Relaxed structures: I4/mmm Ba2ZrS4(001) on P-1 HfZrO4(001) [baddeleyite (001)]

1 cell of Ba2ZrS4(001) on 1 of HfZrO4(001), with [100] along [100]; the film is strained by +4.8% and +3.2% in the plane and −1.8% along its normal. The learned potential PET-MAD placed the film on the substrate, for up to three pairs of terminations. DFT then relaxed up to 6 Å on each side of the interface, with the rest of the substrate held and the rest of the film rigid, and the same atoms of each slab alone.

The interface (6 Ba, 8 Hf, 32 O, 12 S and 11 Zr atoms), relaxed in r2SCAN+rVV10:
69
Lattice="5.1182 0 0 0.0125 5.1936 0 0 0 56" pbc="T T F"
O 2.811 3.72 6.626
O 5.106 1.075 6.968
Zr 1.569 5.01 7.522
Hf 3.939 2.479 7.803
O 0.357 3.677 8.284
O 2.361 1.356 8.691
O 2.75 3.999 9.196
O 4.689 1.725 9.732
Hf 1.266 2.856 10.107
Zr 3.507 0.26 10.488
O 0.067 4.308 10.852
O 1.918 1.36 11.448
O 2.393 3.861 11.758
O 4.216 0.894 12.444
Zr 0.838 4.999 12.719
Hf 3.048 2.41 13.147
O 4.775 3.48 13.424
O 1.483 1.296 14.127
O 1.979 3.943 14.343
O 3.805 1.758 15.047
Hf 0.415 2.828 15.324
Zr 2.624 0.239 15.752
O 4.364 4.344 16.027
O 1.045 1.368 16.739
O 1.555 3.859 16.955
O 3.354 0.883 17.668
Zr 5.094 4.988 17.943
Hf 2.185 2.399 18.371
O 3.913 3.469 18.648
O 0.621 1.284 19.351
O 1.117 3.932 19.567
O 2.943 1.747 20.271
Hf 4.67 2.817 20.548
Zr 1.762 0.228 20.976
O 3.502 4.333 21.251
O 0.19 1.35 21.947
O 0.682 3.843 22.229
O 2.5 0.879 22.877
Zr 4.226 4.975 23.188
Hf 1.308 2.352 23.596
O 3.047 3.442 23.836
O 4.911 1.242 24.516
O 0.286 3.927 24.967
O 2.141 1.58 25.5
Hf 3.774 2.775 25.718
Zr 0.965 0.225 26.332
O 2.762 4.197 26.646
O 4.784 1.73 27.083
S 0.841 4.824 28.89
Ba 3.408 2.711 29.199
S 0.817 2.47 31.407
Zr 0.841 5.131 31.414
S 3.391 5.128 31.407
Ba 3.381 2.451 33.538
S 0.825 5.047 33.926
S 3.378 2.45 36.585
Ba 0.828 5.047 36.974
S 0.82 2.451 39.126
Zr 3.38 2.451 39.123
S 3.392 5.047 39.124
Ba 0.828 5.048 41.275
S 3.378 2.451 41.663
S 0.826 5.047 44.322
Ba 3.381 2.451 44.71
S 0.834 2.448 46.871
S 3.39 5.046 46.866
Zr 0.842 5.051 46.901
Ba 3.401 2.452 48.91
S 0.805 5.039 49.394

The strained slab of I4/mmm Ba2ZrS4(001) alone (6 Ba, 12 S and 3 Zr atoms), relaxed in r2SCAN+rVV10:
21
Lattice="5.1182 0 0 0.0125 5.1936 0 0 0 33.6" pbc="T T F"
S 0.808 4.889 6.537
Ba 3.381 2.7 7.006
Zr 0.824 5.16 9.026
S 0.821 2.494 9.063
S 3.379 5.149 9.051
Ba 3.37 2.47 11.207
S 0.814 5.066 11.595
S 3.367 2.469 14.254
Ba 0.817 5.066 14.643
S 0.809 2.47 16.795
Zr 3.369 2.47 16.792
S 3.38 5.066 16.793
Ba 0.817 5.066 18.943
S 3.367 2.469 19.331
S 0.814 5.066 21.99
Ba 3.37 2.469 22.379
S 0.823 2.467 24.54
S 3.379 5.065 24.535
Zr 0.831 5.07 24.57
Ba 3.39 2.471 26.579
S 0.793 5.058 27.063

The interface (6 Ba, 8 Hf, 32 O, 12 S and 11 Zr atoms), relaxed in r2SCAN+rVV10:
69
Lattice="5.1182 0 0 0.0125 5.1936 0 0 0 56" pbc="T T F"
O 3.239 4.133 6.809
O 0.469 1.612 7.129
Hf 2.005 2.866 7.732
Zr 4.379 0.219 7.937
O 0.769 4.178 8.473
O 2.803 1.336 8.868
O 3.156 3.843 9.391
O 5.11 0.973 9.908
Zr 1.675 5.004 10.302
Hf 3.931 2.415 10.684
O 0.477 3.546 11.048
O 2.356 1.329 11.635
O 2.816 3.974 11.952
O 4.668 1.769 12.623
Hf 1.277 2.839 12.9
Zr 3.487 0.25 13.328
O 0.108 4.355 13.603
O 1.907 1.379 14.315
O 2.418 3.871 14.531
O 4.216 0.894 15.244
Zr 0.838 4.999 15.519
Hf 3.048 2.41 15.947
O 4.775 3.48 16.224
O 1.483 1.296 16.927
O 1.979 3.943 17.143
O 3.805 1.758 17.847
Hf 0.415 2.828 18.124
Zr 2.624 0.239 18.552
O 4.364 4.344 18.827
O 1.045 1.368 19.539
O 1.555 3.859 19.755
O 3.354 0.883 20.467
Zr 5.094 4.988 20.743
Hf 2.185 2.399 21.171
O 3.913 3.469 21.448
O 0.629 1.281 22.126
O 1.114 3.935 22.403
O 2.94 1.751 23.081
Hf 4.659 2.82 23.359
Zr 1.763 0.238 23.784
O 3.517 4.35 24.054
O 0.241 1.382 24.689
O 0.707 3.865 25.095
O 2.527 0.884 25.756
Zr 4.189 4.919 26.021
Hf 1.331 2.369 26.368
O 3.185 3.357 26.746
O 0.028 1.06 27.221
S 0.947 3.678 28.677
Ba 3.632 1.756 29.13
Zr 0.999 4.06 31.218
S 3.55 4.104 31.227
S 0.992 1.393 31.252
Ba 3.539 1.363 33.349
S 0.983 3.959 33.737
S 3.536 1.362 36.396
Ba 0.986 3.959 36.785
S 0.978 1.363 38.937
Zr 3.538 1.363 38.934
S 3.549 3.959 38.935
Ba 0.986 3.96 41.085
S 3.536 1.363 41.473
S 0.983 3.959 44.132
Ba 3.539 1.363 44.521
S 0.992 1.361 46.682
Zr 1 3.963 46.712
S 3.548 3.959 46.677
Ba 3.559 1.364 48.721
S 0.963 3.951 49.205
